Relaxed structures from a DFT study of these cases:
- a single Rh adatom on bare ZrN(100)
- a 2-atom Rh cluster on bare ZrN(100)
- a 3-atom Rh cluster on bare ZrN(100)
- a 4-atom Rh cluster on bare ZrN(100)
- a 5-atom Rh cluster on bare ZrN(100)
- a 6-atom Rh cluster on bare ZrN(100)

They can include metastable forms and reference structures, such as a clean host or a free molecule. Learned potentials proposed many of the starting structures, and made any amorphous part.

A slab (N52Rh5Zr52), relaxed in RPBE with the first 52 atoms held:
109
Lattice="11.6696 0 0 0 11.6696 0 0 0 25.4" pbc="T T F"
N 0 0 2
Zr 2.244 0.449 2
N 4.488 0.898 2
Zr 6.732 1.346 2
N 8.977 1.795 2
Zr 11.221 2.244 2
N 1.795 2.693 2
Zr 4.04 3.142 2
N 6.284 3.591 2
Zr 8.528 4.04 2
N 10.772 4.488 2
Zr 1.346 4.937 2
N 3.591 5.386 2
Zr 5.835 5.835 2
N 8.079 6.284 2
Zr 10.323 6.732 2
N 0.898 7.181 2
Zr 3.142 7.63 2
N 5.386 8.079 2
Zr 7.63 8.528 2
N 9.874 8.977 2
Zr 0.449 9.425 2
N 2.693 9.874 2
Zr 4.937 10.323 2
N 7.181 10.772 2
Zr 9.425 11.221 2
Zr 0 0 4.289
N 2.244 0.449 4.289
Zr 4.488 0.898 4.289
N 6.732 1.346 4.289
Zr 8.977 1.795 4.289
N 11.221 2.244 4.289
Zr 1.795 2.693 4.289
N 4.04 3.142 4.289
Zr 6.284 3.591 4.289
N 8.528 4.04 4.289
Zr 10.772 4.488 4.289
N 1.346 4.937 4.289
Zr 3.591 5.386 4.289
N 5.835 5.835 4.289
Zr 8.079 6.284 4.289
N 10.323 6.732 4.289
Zr 0.898 7.181 4.289
N 3.142 7.63 4.289
Zr 5.386 8.079 4.289
N 7.63 8.528 4.289
Zr 9.874 8.977 4.289
N 0.449 9.425 4.289
Zr 2.693 9.874 4.289
N 4.937 10.323 4.289
Zr 7.181 10.772 4.289
N 9.425 11.221 4.289
N 0.007 0.004 6.638
Zr 2.242 0.45 6.598
Zr 6.731 1.354 6.593
Zr 11.223 2.253 6.603
Zr 4.037 3.149 6.583
Zr 8.52 4.05 6.605
Zr 1.346 4.938 6.594
Zr 5.839 5.83 6.594
Zr 10.325 6.724 6.601
Zr 3.146 7.62 6.591
Zr 7.625 8.527 6.59
N 9.873 8.968 6.634
Zr 0.452 9.422 6.603
Zr 4.934 10.317 6.601
N 7.175 10.775 6.645
Zr 9.429 11.222 6.624
N 4.488 0.895 6.697
N 8.976 1.806 6.682
N 1.794 2.688 6.716
N 6.285 3.586 6.7
N 10.768 4.488 6.716
N 3.591 5.384 6.673
N 8.083 6.29 6.712
N 0.894 7.18 6.718
N 5.386 8.082 6.708
N 2.693 9.873 6.691
N 4.054 3.117 8.752
N 8.56 4.008 8.791
N 1.314 4.924 8.762
N 5.84 5.848 8.764
N 3.127 7.651 8.755
Zr 9.871 9.015 8.822
Zr 7.199 10.778 8.829
Zr 11.655 11.654 8.828
Zr 4.489 0.881 8.92
N 6.737 1.337 8.93
Zr 8.994 1.759 8.893
N 11.23 2.232 8.948
N 10.316 6.757 8.931
Zr 2.682 9.88 8.919
N 2.232 0.433 8.968
Zr 1.787 2.662 9.006
Zr 6.287 3.551 9.035
Zr 10.775 4.478 9.009
Zr 3.591 5.38 8.994
Zr 8.082 6.327 9.003
Zr 0.873 7.206 9.006
Zr 5.397 8.114 9.001
N 7.633 8.537 8.96
N 0.438 9.421 8.977
N 4.947 10.34 8.974
N 9.424 11.226 9.037
Rh 3.985 3.288 10.75
Rh 3.271 7.438 10.741
Rh 8.276 4.252 10.763
Rh 1.5 4.991 10.754
Rh 5.775 5.785 10.776

A slab (N52Rh5Zr52), relaxed in PBEsol with the first 52 atoms held:
109
Lattice="11.6696 0 0 0 11.6696 0 0 0 25.4" pbc="T T F"
N 0 0 2
Zr 2.244 0.449 2
N 4.488 0.898 2
Zr 6.732 1.346 2
N 8.977 1.795 2
Zr 11.221 2.244 2
N 1.795 2.693 2
Zr 4.04 3.142 2
N 6.284 3.591 2
Zr 8.528 4.04 2
N 10.772 4.488 2
Zr 1.346 4.937 2
N 3.591 5.386 2
Zr 5.835 5.835 2
N 8.079 6.284 2
Zr 10.323 6.732 2
N 0.898 7.181 2
Zr 3.142 7.63 2
N 5.386 8.079 2
Zr 7.63 8.528 2
N 9.874 8.977 2
Zr 0.449 9.425 2
N 2.693 9.874 2
Zr 4.937 10.323 2
N 7.181 10.772 2
Zr 9.425 11.221 2
Zr 0 0 4.289
N 2.244 0.449 4.289
Zr 4.488 0.898 4.289
N 6.732 1.346 4.289
Zr 8.977 1.795 4.289
N 11.221 2.244 4.289
Zr 1.795 2.693 4.289
N 4.04 3.142 4.289
Zr 6.284 3.591 4.289
N 8.528 4.04 4.289
Zr 10.772 4.488 4.289
N 1.346 4.937 4.289
Zr 3.591 5.386 4.289
N 5.835 5.835 4.289
Zr 8.079 6.284 4.289
N 10.323 6.732 4.289
Zr 0.898 7.181 4.289
N 3.142 7.63 4.289
Zr 5.386 8.079 4.289
N 7.63 8.528 4.289
Zr 9.874 8.977 4.289
N 0.449 9.425 4.289
Zr 2.693 9.874 4.289
N 4.937 10.323 4.289
Zr 7.181 10.772 4.289
N 9.425 11.221 4.289
Zr 2.24 0.449 6.545
Zr 6.732 1.35 6.538
Zr 11.222 2.252 6.55
Zr 4.036 3.142 6.529
Zr 1.342 4.937 6.539
Zr 5.844 5.83 6.539
Zr 10.325 6.724 6.547
Zr 3.145 7.626 6.542
Zr 7.626 8.53 6.535
Zr 0.454 9.424 6.548
Zr 4.934 10.318 6.547
N 0.005 0.002 6.584
N 4.487 0.891 6.625
N 8.976 1.802 6.618
N 1.791 2.687 6.646
N 6.286 3.582 6.628
Zr 8.52 4.048 6.559
N 10.766 4.488 6.646
N 3.59 5.384 6.59
N 8.087 6.292 6.637
N 0.894 7.182 6.648
N 5.387 8.085 6.636
N 9.874 8.973 6.581
N 2.693 9.877 6.622
N 7.179 10.775 6.588
Zr 9.43 11.225 6.556
N 4.05 3.094 8.657
N 8.575 3.994 8.712
N 1.3 4.922 8.662
N 5.846 5.859 8.666
N 3.121 7.671 8.675
Zr 9.876 9.01 8.726
Zr 7.196 10.778 8.731
Zr 11.659 11.657 8.732
Zr 4.487 0.881 8.804
N 6.736 1.333 8.826
Zr 8.993 1.76 8.782
N 11.226 2.231 8.848
Zr 3.591 5.377 8.832
N 10.317 6.761 8.829
N 7.636 8.54 8.848
Zr 2.684 9.882 8.8
N 2.231 0.439 8.859
Zr 1.786 2.662 8.883
Zr 6.281 3.539 8.895
Zr 10.776 4.479 8.873
Zr 8.085 6.34 8.871
Zr 0.873 7.207 8.877
Zr 5.4 8.12 8.873
N 0.441 9.421 8.868
N 4.948 10.337 8.863
N 9.425 11.223 8.9
Rh 3.988 3.415 10.587
Rh 8.129 4.336 10.599
Rh 1.586 5.016 10.583
Rh 5.729 5.756 10.612
Rh 3.353 7.309 10.59

A slab (N52Rh5Zr52), relaxed in RPBE with the first 52 atoms held:
109
Lattice="11.6696 0 0 0 11.6696 0 0 0 25.4" pbc="T T F"
N 0 0 2
Zr 2.244 0.449 2
N 4.488 0.898 2
Zr 6.732 1.346 2
N 8.977 1.795 2
Zr 11.221 2.244 2
N 1.795 2.693 2
Zr 4.04 3.142 2
N 6.284 3.591 2
Zr 8.528 4.04 2
N 10.772 4.488 2
Zr 1.346 4.937 2
N 3.591 5.386 2
Zr 5.835 5.835 2
N 8.079 6.284 2
Zr 10.323 6.732 2
N 0.898 7.181 2
Zr 3.142 7.63 2
N 5.386 8.079 2
Zr 7.63 8.528 2
N 9.874 8.977 2
Zr 0.449 9.425 2
N 2.693 9.874 2
Zr 4.937 10.323 2
N 7.181 10.772 2
Zr 9.425 11.221 2
Zr 0 0 4.289
N 2.244 0.449 4.289
Zr 4.488 0.898 4.289
N 6.732 1.346 4.289
Zr 8.977 1.795 4.289
N 11.221 2.244 4.289
Zr 1.795 2.693 4.289
N 4.04 3.142 4.289
Zr 6.284 3.591 4.289
N 8.528 4.04 4.289
Zr 10.772 4.488 4.289
N 1.346 4.937 4.289
Zr 3.591 5.386 4.289
N 5.835 5.835 4.289
Zr 8.079 6.284 4.289
N 10.323 6.732 4.289
Zr 0.898 7.181 4.289
N 3.142 7.63 4.289
Zr 5.386 8.079 4.289
N 7.63 8.528 4.289
Zr 9.874 8.977 4.289
N 0.449 9.425 4.289
Zr 2.693 9.874 4.289
N 4.937 10.323 4.289
Zr 7.181 10.772 4.289
N 9.425 11.221 4.289
Zr 2.244 0.447 6.599
Zr 6.728 1.349 6.6
Zr 11.218 2.244 6.599
N 1.795 2.693 6.632
Zr 4.042 3.142 6.599
Zr 8.533 4.038 6.6
Zr 1.347 4.939 6.599
Zr 5.828 5.832 6.601
N 8.077 6.275 6.644
Zr 10.326 6.726 6.601
Zr 3.14 7.625 6.6
N 5.377 8.081 6.644
Zr 7.63 8.528 6.632
N 9.883 8.975 6.644
Zr 0.451 9.43 6.6
Zr 4.934 10.33 6.601
N 7.183 10.781 6.644
Zr 9.432 11.223 6.601
N 4.494 0.895 6.711
N 8.972 1.794 6.705
N 6.289 3.592 6.705
N 10.766 4.491 6.711
N 3.593 5.392 6.711
N 0.896 7.186 6.705
N 2.695 9.869 6.705
N 11.667 11.663 6.711
N 2.257 0.397 8.746
N 11.169 2.232 8.746
N 4.091 3.155 8.746
N 1.334 4.989 8.746
Zr 8.068 6.309 8.831
Zr 5.412 8.089 8.831
Zr 9.849 8.966 8.831
Zr 7.192 10.746 8.831
Zr 8.979 1.786 8.94
Zr 1.795 2.693 8.921
Zr 6.281 3.6 8.94
Zr 0.888 7.179 8.94
Zr 2.702 9.877 8.94
Zr 4.51 0.886 9.027
N 6.748 1.337 8.963
N 8.512 4.049 8.963
Zr 10.751 4.5 9.027
Zr 3.602 5.407 9.027
N 5.834 5.85 8.964
N 10.308 6.731 8.964
N 3.151 7.646 8.964
N 7.63 8.528 9.033
N 0.44 9.41 8.963
N 4.952 10.324 8.964
N 9.427 11.206 8.964
Zr 11.658 11.648 9.027
Rh 2.194 0.726 10.736
Rh 11.497 2.294 10.736
Rh 3.763 3.092 10.736
Rh 1.396 4.66 10.736
Rh 1.795 2.693 12.474

A slab (N52Rh5Zr52), relaxed in PBEsol with the first 52 atoms held:
109
Lattice="11.6696 0 0 0 11.6696 0 0 0 25.4" pbc="T T F"
N 0 0 2
Zr 2.244 0.449 2
N 4.488 0.898 2
Zr 6.732 1.346 2
N 8.977 1.795 2
Zr 11.221 2.244 2
N 1.795 2.693 2
Zr 4.04 3.142 2
N 6.284 3.591 2
Zr 8.528 4.04 2
N 10.772 4.488 2
Zr 1.346 4.937 2
N 3.591 5.386 2
Zr 5.835 5.835 2
N 8.079 6.284 2
Zr 10.323 6.732 2
N 0.898 7.181 2
Zr 3.142 7.63 2
N 5.386 8.079 2
Zr 7.63 8.528 2
N 9.874 8.977 2
Zr 0.449 9.425 2
N 2.693 9.874 2
Zr 4.937 10.323 2
N 7.181 10.772 2
Zr 9.425 11.221 2
Zr 0 0 4.289
N 2.244 0.449 4.289
Zr 4.488 0.898 4.289
N 6.732 1.346 4.289
Zr 8.977 1.795 4.289
N 11.221 2.244 4.289
Zr 1.795 2.693 4.289
N 4.04 3.142 4.289
Zr 6.284 3.591 4.289
N 8.528 4.04 4.289
Zr 10.772 4.488 4.289
N 1.346 4.937 4.289
Zr 3.591 5.386 4.289
N 5.835 5.835 4.289
Zr 8.079 6.284 4.289
N 10.323 6.732 4.289
Zr 0.898 7.181 4.289
N 3.142 7.63 4.289
Zr 5.386 8.079 4.289
N 7.63 8.528 4.289
Zr 9.874 8.977 4.289
N 0.449 9.425 4.289
Zr 2.693 9.874 4.289
N 4.937 10.323 4.289
Zr 7.181 10.772 4.289
N 9.425 11.221 4.289
Zr 2.244 0.445 6.547
Zr 6.728 1.348 6.545
Zr 11.217 2.245 6.547
Zr 4.043 3.141 6.547
Zr 8.533 4.038 6.545
Zr 1.347 4.941 6.547
Zr 5.83 5.832 6.546
Zr 10.326 6.727 6.546
Zr 3.14 7.625 6.545
Zr 0.451 9.43 6.545
Zr 4.934 10.329 6.546
Zr 9.431 11.224 6.546
N 4.495 0.893 6.643
N 8.971 1.794 6.635
N 1.795 2.693 6.558
N 6.29 3.592 6.635
N 10.765 4.493 6.643
N 3.595 5.393 6.643
N 8.078 6.277 6.586
N 0.896 7.187 6.635
N 5.379 8.08 6.586
Zr 7.63 8.528 6.559
N 9.881 8.976 6.586
N 2.694 9.868 6.635
N 7.182 10.779 6.586
N 11.665 11.663 6.643
N 2.258 0.388 8.657
N 11.159 2.231 8.657
N 4.101 3.155 8.657
N 1.333 4.999 8.657
Zr 8.07 6.305 8.731
Zr 5.408 8.088 8.731
Zr 9.853 8.967 8.731
Zr 7.19 10.75 8.731
Zr 8.977 1.787 8.822
Zr 1.795 2.693 8.783
Zr 6.283 3.599 8.822
Zr 0.889 7.181 8.822
Zr 2.701 9.875 8.822
Zr 4.512 0.883 8.895
N 6.747 1.335 8.852
N 8.513 4.051 8.853
Zr 10.748 4.503 8.895
Zr 3.605 5.41 8.895
N 5.835 5.851 8.854
N 10.307 6.733 8.853
N 3.153 7.645 8.853
N 7.63 8.528 8.896
N 0.438 9.411 8.853
N 4.953 10.323 8.854
N 9.425 11.205 8.854
Zr 11.655 11.646 8.895
Rh 2.185 0.776 10.586
Rh 11.548 2.303 10.586
Rh 3.712 3.082 10.585
Rh 1.405 4.61 10.585
Rh 1.796 2.693 12.265

A slab (N52Rh6Zr52, net moment 0.5 μB), relaxed in r2SCAN+rVV10 with the first 52 atoms held:
110
Lattice="11.6696 0 0 0 11.6696 0 0 0 25.4" pbc="T T F"
N 0 0 2
Zr 2.244 0.449 2
N 4.488 0.898 2
Zr 6.732 1.346 2
N 8.977 1.795 2
Zr 11.221 2.244 2
N 1.795 2.693 2
Zr 4.04 3.142 2
N 6.284 3.591 2
Zr 8.528 4.04 2
N 10.772 4.488 2
Zr 1.346 4.937 2
N 3.591 5.386 2
Zr 5.835 5.835 2
N 8.079 6.284 2
Zr 10.323 6.732 2
N 0.898 7.181 2
Zr 3.142 7.63 2
N 5.386 8.079 2
Zr 7.63 8.528 2
N 9.874 8.977 2
Zr 0.449 9.425 2
N 2.693 9.874 2
Zr 4.937 10.323 2
N 7.181 10.772 2
Zr 9.425 11.221 2
Zr 0 0 4.289
N 2.244 0.449 4.289
Zr 4.488 0.898 4.289
N 6.732 1.346 4.289
Zr 8.977 1.795 4.289
N 11.221 2.244 4.289
Zr 1.795 2.693 4.289
N 4.04 3.142 4.289
Zr 6.284 3.591 4.289
N 8.528 4.04 4.289
Zr 10.772 4.488 4.289
N 1.346 4.937 4.289
Zr 3.591 5.386 4.289
N 5.835 5.835 4.289
Zr 8.079 6.284 4.289
N 10.323 6.732 4.289
Zr 0.898 7.181 4.289
N 3.142 7.63 4.289
Zr 5.386 8.079 4.289
N 7.63 8.528 4.289
Zr 9.874 8.977 4.289
N 0.449 9.425 4.289
Zr 2.693 9.874 4.289
N 4.937 10.323 4.289
Zr 7.181 10.772 4.289
N 9.425 11.221 4.289
Zr 10.33 6.727 6.541
Zr 7.623 8.533 6.541
Zr 2.235 0.445 6.571
N 4.49 0.893 6.627
Zr 6.742 1.35 6.568
Zr 11.211 2.24 6.568
N 1.793 2.698 6.627
Zr 4.048 3.146 6.571
Zr 8.528 4.039 6.562
Zr 1.347 4.941 6.555
Zr 5.846 5.839 6.555
N 8.083 6.285 6.633
Zr 3.142 7.63 6.571
N 9.87 8.976 6.633
Zr 0.438 9.421 6.555
Zr 4.937 10.319 6.555
Zr 9.425 11.221 6.562
N 11.667 0.002 6.689
N 8.977 1.795 6.687
N 6.286 3.588 6.689
N 10.781 4.479 6.685
N 3.592 5.388 6.666
N 0.908 7.178 6.681
N 5.376 8.082 6.681
N 2.692 9.872 6.666
N 7.172 10.781 6.685
N 8.529 4 8.703
N 5.813 5.819 8.691
N 10.336 6.723 8.682
N 7.617 8.538 8.682
N 0.47 9.442 8.692
N 9.424 11.261 8.703
Zr 4.467 0.903 8.778
Zr 1.817 2.687 8.778
N 2.233 0.457 8.909
N 6.714 1.347 8.874
N 11.239 2.243 8.874
N 4.05 3.134 8.909
N 1.363 4.934 8.893
Zr 3.599 5.375 8.865
Zr 8.091 6.293 8.922
N 3.142 7.63 8.87
Zr 9.862 8.967 8.922
Zr 2.685 9.885 8.865
N 4.92 10.325 8.893
Zr 0.015 0.014 8.953
Zr 8.977 1.796 8.957
Zr 6.269 3.577 8.954
Zr 10.8 4.481 8.956
Zr 0.91 7.169 8.958
Zr 5.374 8.091 8.957
Zr 7.154 10.779 8.955
Rh 6.088 5.986 10.643
Rh 0.197 9.268 10.643
Rh 8.588 4.336 10.652
Rh 10.257 6.787 10.669
Rh 7.7 8.47 10.668
Rh 9.369 10.924 10.652

A slab (N52Rh6Zr52), relaxed in r2SCAN+rVV10 with the first 52 atoms held:
110
Lattice="11.6696 0 0 0 11.6696 0 0 0 25.4" pbc="T T F"
N 0 0 2
Zr 2.244 0.449 2
N 4.488 0.898 2
Zr 6.732 1.346 2
N 8.977 1.795 2
Zr 11.221 2.244 2
N 1.795 2.693 2
Zr 4.04 3.142 2
N 6.284 3.591 2
Zr 8.528 4.04 2
N 10.772 4.488 2
Zr 1.346 4.937 2
N 3.591 5.386 2
Zr 5.835 5.835 2
N 8.079 6.284 2
Zr 10.323 6.732 2
N 0.898 7.181 2
Zr 3.142 7.63 2
N 5.386 8.079 2
Zr 7.63 8.528 2
N 9.874 8.977 2
Zr 0.449 9.425 2
N 2.693 9.874 2
Zr 4.937 10.323 2
N 7.181 10.772 2
Zr 9.425 11.221 2
Zr 0 0 4.289
N 2.244 0.449 4.289
Zr 4.488 0.898 4.289
N 6.732 1.346 4.289
Zr 8.977 1.795 4.289
N 11.221 2.244 4.289
Zr 1.795 2.693 4.289
N 4.04 3.142 4.289
Zr 6.284 3.591 4.289
N 8.528 4.04 4.289
Zr 10.772 4.488 4.289
N 1.346 4.937 4.289
Zr 3.591 5.386 4.289
N 5.835 5.835 4.289
Zr 8.079 6.284 4.289
N 10.323 6.732 4.289
Zr 0.898 7.181 4.289
N 3.142 7.63 4.289
Zr 5.386 8.079 4.289
N 7.63 8.528 4.289
Zr 9.874 8.977 4.289
N 0.449 9.425 4.289
Zr 2.693 9.874 4.289
N 4.937 10.323 4.289
Zr 7.181 10.772 4.289
N 9.425 11.221 4.289
N 0.005 0.007 6.63
Zr 2.253 0.452 6.558
Zr 6.732 1.335 6.564
Zr 11.213 2.249 6.564
Zr 4.036 3.146 6.555
N 6.282 3.592 6.597
Zr 8.528 4.038 6.562
Zr 1.352 4.937 6.562
Zr 5.833 5.847 6.565
Zr 10.317 6.724 6.563
N 0.902 7.171 6.624
Zr 3.155 7.626 6.567
Zr 7.619 8.524 6.57
N 9.863 8.977 6.619
Zr 0.449 9.42 6.591
Zr 4.948 10.329 6.574
Zr 9.424 11.23 6.552
N 4.481 0.896 6.658
N 8.984 1.793 6.679
N 1.786 2.692 6.676
N 10.777 4.489 6.674
N 3.583 5.392 6.68
N 8.081 6.289 6.682
N 5.385 8.086 6.689
N 2.7 9.874 6.665
N 7.192 10.762 6.67
N 6.749 1.292 8.686
N 3.979 3.128 8.676
N 8.58 4.053 8.684
N 5.815 5.904 8.689
N 4.899 10.285 8.728
Zr 0.884 7.199 8.781
Zr 9.915 8.973 8.773
Zr 2.663 9.861 8.848
Zr 0.004 11.648 8.783
N 2.236 0.444 8.855
N 11.235 2.234 8.888
Zr 1.794 2.696 8.884
Zr 6.276 3.592 8.858
Zr 10.762 4.494 8.883
N 1.33 4.947 8.884
N 10.316 6.738 8.895
N 3.131 7.621 8.867
N 7.653 8.532 8.855
Zr 7.229 10.784 8.944
N 9.434 11.219 8.879
Zr 4.461 0.906 8.974
Zr 8.994 1.796 8.979
Zr 3.579 5.385 8.98
Zr 8.087 6.291 8.975
Zr 5.379 8.073 8.969
N 0.457 9.427 8.962
Rh 4.333 3.22 10.642
Rh 5.916 5.537 10.646
Rh 6.669 1.602 10.668
Rh 8.2 3.912 10.65
Rh 5.21 10.652 10.652
Rh 6.289 3.543 12.344

A slab (N52Rh6Zr52), relaxed in RPBE with the first 52 atoms held:
110
Lattice="11.6696 0 0 0 11.6696 0 0 0 25.4" pbc="T T F"
N 0 0 2
Zr 2.244 0.449 2
N 4.488 0.898 2
Zr 6.732 1.346 2
N 8.977 1.795 2
Zr 11.221 2.244 2
N 1.795 2.693 2
Zr 4.04 3.142 2
N 6.284 3.591 2
Zr 8.528 4.04 2
N 10.772 4.488 2
Zr 1.346 4.937 2
N 3.591 5.386 2
Zr 5.835 5.835 2
N 8.079 6.284 2
Zr 10.323 6.732 2
N 0.898 7.181 2
Zr 3.142 7.63 2
N 5.386 8.079 2
Zr 7.63 8.528 2
N 9.874 8.977 2
Zr 0.449 9.425 2
N 2.693 9.874 2
Zr 4.937 10.323 2
N 7.181 10.772 2
Zr 9.425 11.221 2
Zr 0 0 4.289
N 2.244 0.449 4.289
Zr 4.488 0.898 4.289
N 6.732 1.346 4.289
Zr 8.977 1.795 4.289
N 11.221 2.244 4.289
Zr 1.795 2.693 4.289
N 4.04 3.142 4.289
Zr 6.284 3.591 4.289
N 8.528 4.04 4.289
Zr 10.772 4.488 4.289
N 1.346 4.937 4.289
Zr 3.591 5.386 4.289
N 5.835 5.835 4.289
Zr 8.079 6.284 4.289
N 10.323 6.732 4.289
Zr 0.898 7.181 4.289
N 3.142 7.63 4.289
Zr 5.386 8.079 4.289
N 7.63 8.528 4.289
Zr 9.874 8.977 4.289
N 0.449 9.425 4.289
Zr 2.693 9.874 4.289
N 4.937 10.323 4.289
Zr 7.181 10.772 4.289
N 9.425 11.221 4.289
Zr 2.236 0.446 6.608
N 4.49 0.893 6.644
Zr 6.74 1.349 6.603
Zr 11.213 2.242 6.603
N 1.793 2.698 6.644
Zr 4.047 3.145 6.607
Zr 8.528 4.041 6.598
Zr 1.346 4.941 6.589
Zr 5.846 5.84 6.591
Zr 10.328 6.729 6.58
Zr 3.142 7.63 6.605
Zr 7.625 8.532 6.58
Zr 0.438 9.42 6.592
Zr 4.937 10.32 6.589
Zr 9.425 11.219 6.598
N 11.665 0.001 6.716
N 8.977 1.795 6.713
N 6.288 3.59 6.716
N 10.779 4.482 6.715
N 3.593 5.388 6.688
N 8.082 6.285 6.673
N 0.904 7.179 6.712
N 5.379 8.081 6.712
N 9.871 8.976 6.673
N 2.69 9.872 6.688
N 7.174 10.778 6.716
Zr 4.466 0.904 8.824
Zr 1.818 2.687 8.824
N 8.53 4.001 8.771
N 5.812 5.821 8.759
N 10.335 6.723 8.755
N 7.618 8.537 8.755
N 0.472 9.441 8.759
N 9.423 11.26 8.771
N 6.712 1.347 8.947
N 11.242 2.245 8.947
Zr 3.595 5.373 8.91
N 3.142 7.63 8.941
Zr 2.689 9.888 8.91
Zr 0.02 0.019 9.001
N 2.238 0.46 8.986
Zr 8.977 1.796 9.004
N 4.046 3.131 8.986
Zr 6.264 3.572 9.002
Zr 10.803 4.479 9.01
N 1.365 4.933 8.967
Zr 8.088 6.289 8.996
Zr 0.914 7.17 9.012
Zr 5.37 8.091 9.012
Zr 9.865 8.971 8.996
N 4.919 10.328 8.967
Zr 7.151 10.781 9.009
Rh 6.052 5.965 10.744
Rh 0.232 9.291 10.745
Rh 8.58 4.3 10.755
Rh 10.281 6.774 10.774
Rh 7.674 8.484 10.774
Rh 9.375 10.96 10.755

A slab (N52Rh6Zr52), relaxed in PBEsol with the first 52 atoms held:
110
Lattice="11.6696 0 0 0 11.6696 0 0 0 25.4" pbc="T T F"
N 0 0 2
Zr 2.244 0.449 2
N 4.488 0.898 2
Zr 6.732 1.346 2
N 8.977 1.795 2
Zr 11.221 2.244 2
N 1.795 2.693 2
Zr 4.04 3.142 2
N 6.284 3.591 2
Zr 8.528 4.04 2
N 10.772 4.488 2
Zr 1.346 4.937 2
N 3.591 5.386 2
Zr 5.835 5.835 2
N 8.079 6.284 2
Zr 10.323 6.732 2
N 0.898 7.181 2
Zr 3.142 7.63 2
N 5.386 8.079 2
Zr 7.63 8.528 2
N 9.874 8.977 2
Zr 0.449 9.425 2
N 2.693 9.874 2
Zr 4.937 10.323 2
N 7.181 10.772 2
Zr 9.425 11.221 2
Zr 0 0 4.289
N 2.244 0.449 4.289
Zr 4.488 0.898 4.289
N 6.732 1.346 4.289
Zr 8.977 1.795 4.289
N 11.221 2.244 4.289
Zr 1.795 2.693 4.289
N 4.04 3.142 4.289
Zr 6.284 3.591 4.289
N 8.528 4.04 4.289
Zr 10.772 4.488 4.289
N 1.346 4.937 4.289
Zr 3.591 5.386 4.289
N 5.835 5.835 4.289
Zr 8.079 6.284 4.289
N 10.323 6.732 4.289
Zr 0.898 7.181 4.289
N 3.142 7.63 4.289
Zr 5.386 8.079 4.289
N 7.63 8.528 4.289
Zr 9.874 8.977 4.289
N 0.449 9.425 4.289
Zr 2.693 9.874 4.289
N 4.937 10.323 4.289
Zr 7.181 10.772 4.289
N 9.425 11.221 4.289
Zr 8.528 4.037 6.548
Zr 1.349 4.938 6.538
Zr 5.842 5.839 6.542
Zr 10.334 6.725 6.522
Zr 7.619 8.536 6.522
Zr 0.442 9.422 6.542
Zr 4.934 10.323 6.538
Zr 9.425 11.223 6.548
Zr 2.236 0.445 6.551
N 4.488 0.895 6.59
Zr 6.739 1.351 6.55
N 8.977 1.795 6.649
Zr 11.215 2.24 6.551
N 1.796 2.696 6.59
Zr 4.047 3.145 6.551
N 10.78 4.478 6.645
N 3.591 5.387 6.624
N 8.081 6.284 6.591
N 0.909 7.178 6.642
Zr 3.142 7.63 6.551
N 5.375 8.083 6.642
N 9.872 8.976 6.591
N 2.692 9.873 6.624
N 7.173 10.783 6.645
N 11.667 0 6.65
N 6.286 3.59 6.65
Zr 4.468 0.904 8.731
Zr 1.816 2.686 8.731
N 8.528 3.99 8.682
N 5.799 5.817 8.672
N 10.347 6.715 8.653
N 7.606 8.546 8.653
N 0.485 9.443 8.672
N 9.425 11.27 8.682
N 6.711 1.35 8.845
N 11.242 2.241 8.845
Zr 3.592 5.375 8.801
Zr 8.093 6.298 8.84
N 3.142 7.63 8.841
Zr 9.86 8.962 8.84
Zr 2.692 9.885 8.8
Zr 0.02 0.017 8.878
N 2.238 0.458 8.872
Zr 8.977 1.795 8.88
N 4.046 3.133 8.872
Zr 6.264 3.574 8.878
Zr 10.808 4.476 8.883
N 1.363 4.93 8.857
Zr 0.918 7.164 8.885
Zr 5.366 8.096 8.885
N 4.921 10.33 8.857
Zr 7.145 10.784 8.883
Rh 8.599 4.411 10.59
Rh 6.15 6.022 10.584
Rh 10.22 6.814 10.607
Rh 7.734 8.445 10.607
Rh 0.133 9.236 10.584
Rh 9.355 10.85 10.59
